Relaxed structures: Cs2Ag2HfSe4

In Cs2Ag2HfSe4, every Ag atom was replaced by K or Au. Each began in the structure of Cs2Ag2HfSe4, and the atoms and the lattice relaxed within its symmetry.

Cs2Ag2HfSe4 (C222), relaxed in r2SCAN (VASP):
{"group": "C222", "cell": {"a": 6.334, "b": 14.492, "c": 6.314}, "sites": [["Ag", "2a", 0, 0, 0], ["Ag", "2c", 0, 0.5, 0.5], ["Cs", "4k", 0.25, 0.25, 0.2688], ["Hf", "2b", 0, 0.5, 0], ["Se", "8l", 0.2284, 0.3971, 0.7728]]}

Cs2Ag2HfSe4 (C222), relaxed in PBEsol (VASP):
{"group": "C222", "cell": {"a": 6.215, "b": 14.219, "c": 6.201}, "sites": [["Ag", "2a", 0, 0, 0], ["Ag", "2c", 0, 0.5, 0.5], ["Cs", "4k", 0.25, 0.25, 0.2666], ["Hf", "2b", 0, 0.5, 0], ["Se", "8l", 0.2326, 0.3956, 0.7686]]}

Cs2Ag2HfSe4 (C222), relaxed in SCAN (VASP):
{"group": "C222", "cell": {"a": 6.291, "b": 14.416, "c": 6.272}, "sites": [["Ag", "2a", 0, 0, 0], ["Ag", "2c", 0, 0.5, 0.5], ["Cs", "4k", 0.25, 0.25, 0.2695], ["Hf", "2b", 0, 0.5, 0], ["Se", "8l", 0.2293, 0.3971, 0.772]]}

Cs2Ag2HfSe4 (C222), relaxed in LDA (SIESTA):
{"group": "C222", "cell": {"a": 6.156, "b": 13.818, "c": 6.141}, "sites": [["Ag", "2a", 0, 0, 0], ["Ag", "2c", 0, 0.5, 0.5], ["Cs", "4k", 0.25, 0.25, 0.27], ["Hf", "2b", 0, 0.5, 0], ["Se", "8l", 0.2326, 0.3915, 0.7693]]}

Cs2K2HfSe4 (C222), unstable to distortion according to a learned potential, relaxed in PBEsol (VASP):
{"group": "C222", "cell": {"a": 7.494, "b": 14.688, "c": 7.807}, "sites": [["Cs", "4k", 0.25, 0.25, 0.1805], ["Hf", "2b", 0, 0.5, 0], ["K", "2a", 0, 0, 0], ["K", "2c", 0, 0.5, 0.5], ["Se", "8l", 0.1841, 0.3962, 0.816]]}

Cs2K2HfSe4 (C222), unstable to distortion according to a learned potential, relaxed in SCAN (VASP):
{"group": "C222", "cell": {"a": 7.546, "b": 14.782, "c": 7.813}, "sites": [["Cs", "4k", 0.25, 0.25, 0.1908], ["Hf", "2b", 0, 0.5, 0], ["K", "2a", 0, 0, 0], ["K", "2c", 0, 0.5, 0.5], ["Se", "8l", 0.1836, 0.3975, 0.8164]]}

Cs2K2HfSe4 (C222), unstable to distortion according to a learned potential, relaxed in LDA (SIESTA):
{"group": "C222", "cell": {"a": 7.298, "b": 13.998, "c": 7.514}, "sites": [["Cs", "4k", 0.25, 0.25, 0.2047], ["Hf", "2b", 0, 0.5, 0], ["K", "2a", 0, 0, 0], ["K", "2c", 0, 0.5, 0.5], ["Se", "8l", 0.1878, 0.3908, 0.8116]]}

Cs2Au2HfSe4 (C222), relaxed in PBEsol (VASP):
{"group": "C222", "cell": {"a": 6.134, "b": 14.207, "c": 6.127}, "sites": [["Au", "2a", 0, 0, 0], ["Au", "2c", 0, 0.5, 0.5], ["Cs", "4k", 0.25, 0.25, 0.2652], ["Hf", "2b", 0, 0.5, 0], ["Se", "8l", 0.2368, 0.3952, 0.7645]]}

Cs2Au2HfSe4 (C222), relaxed in SCAN (VASP):
{"group": "C222", "cell": {"a": 6.144, "b": 14.465, "c": 6.132}, "sites": [["Au", "2a", 0, 0, 0], ["Au", "2c", 0, 0.5, 0.5], ["Cs", "4k", 0.25, 0.25, 0.266], ["Hf", "2b", 0, 0.5, 0], ["Se", "8l", 0.2365, 0.3977, 0.7649]]}

Cs2Au2HfSe4 (C222), relaxed in LDA (SIESTA):
{"group": "C222", "cell": {"a": 6.103, "b": 13.765, "c": 6.096}, "sites": [["Au", "2a", 0, 0, 0], ["Au", "2c", 0, 0.5, 0.5], ["Cs", "4k", 0.25, 0.25, 0.269], ["Hf", "2b", 0, 0.5, 0], ["Se", "8l", 0.2352, 0.3899, 0.7669]]}

Cs2Au2HfSe4 (C222), held on the lattice of Cs2Ag2HfSe4, relaxed in r2SCAN (VASP):
{"group": "C222", "cell": {"a": 6.334, "b": 14.494, "c": 6.314}, "sites": [["Au", "2a", 0, 0, 0], ["Au", "2c", 0, 0.5, 0.5], ["Cs", "4k", 0.25, 0.25, 0.2676], ["Hf", "2b", 0, 0.5, 0], ["Se", "8l", 0.2313, 0.3983, 0.7699]]}

Cs2Au2HfSe4 (C222), held on the lattice of Cs2Ag2HfSe4, relaxed in PBEsol (VASP):
{"group": "C222", "cell": {"a": 6.215, "b": 14.219, "c": 6.201}, "sites": [["Au", "2a", 0, 0, 0], ["Au", "2c", 0, 0.5, 0.5], ["Cs", "4k", 0.25, 0.25, 0.2654], ["Hf", "2b", 0, 0.5, 0], ["Se", "8l", 0.2352, 0.3964, 0.7659]]}

Cs2Au2HfSe4 (C222), held on the lattice of Cs2Ag2HfSe4, relaxed in SCAN (VASP):
{"group": "C222", "cell": {"a": 6.291, "b": 14.418, "c": 6.272}, "sites": [["Au", "2a", 0, 0, 0], ["Au", "2c", 0, 0.5, 0.5], ["Cs", "4k", 0.25, 0.25, 0.2678], ["Hf", "2b", 0, 0.5, 0], ["Se", "8l", 0.2334, 0.3994, 0.7678]]}

Cs2Au2HfSe4 (C222), held on the lattice of Cs2Ag2HfSe4, relaxed in LDA (SIESTA):
{"group": "C222", "cell": {"a": 6.157, "b": 13.818, "c": 6.142}, "sites": [["Au", "2a", 0, 0, 0], ["Au", "2c", 0, 0.5, 0.5], ["Cs", "4k", 0.25, 0.25, 0.2691], ["Hf", "2b", 0, 0.5, 0], ["Se", "8l", 0.234, 0.3909, 0.768]]}
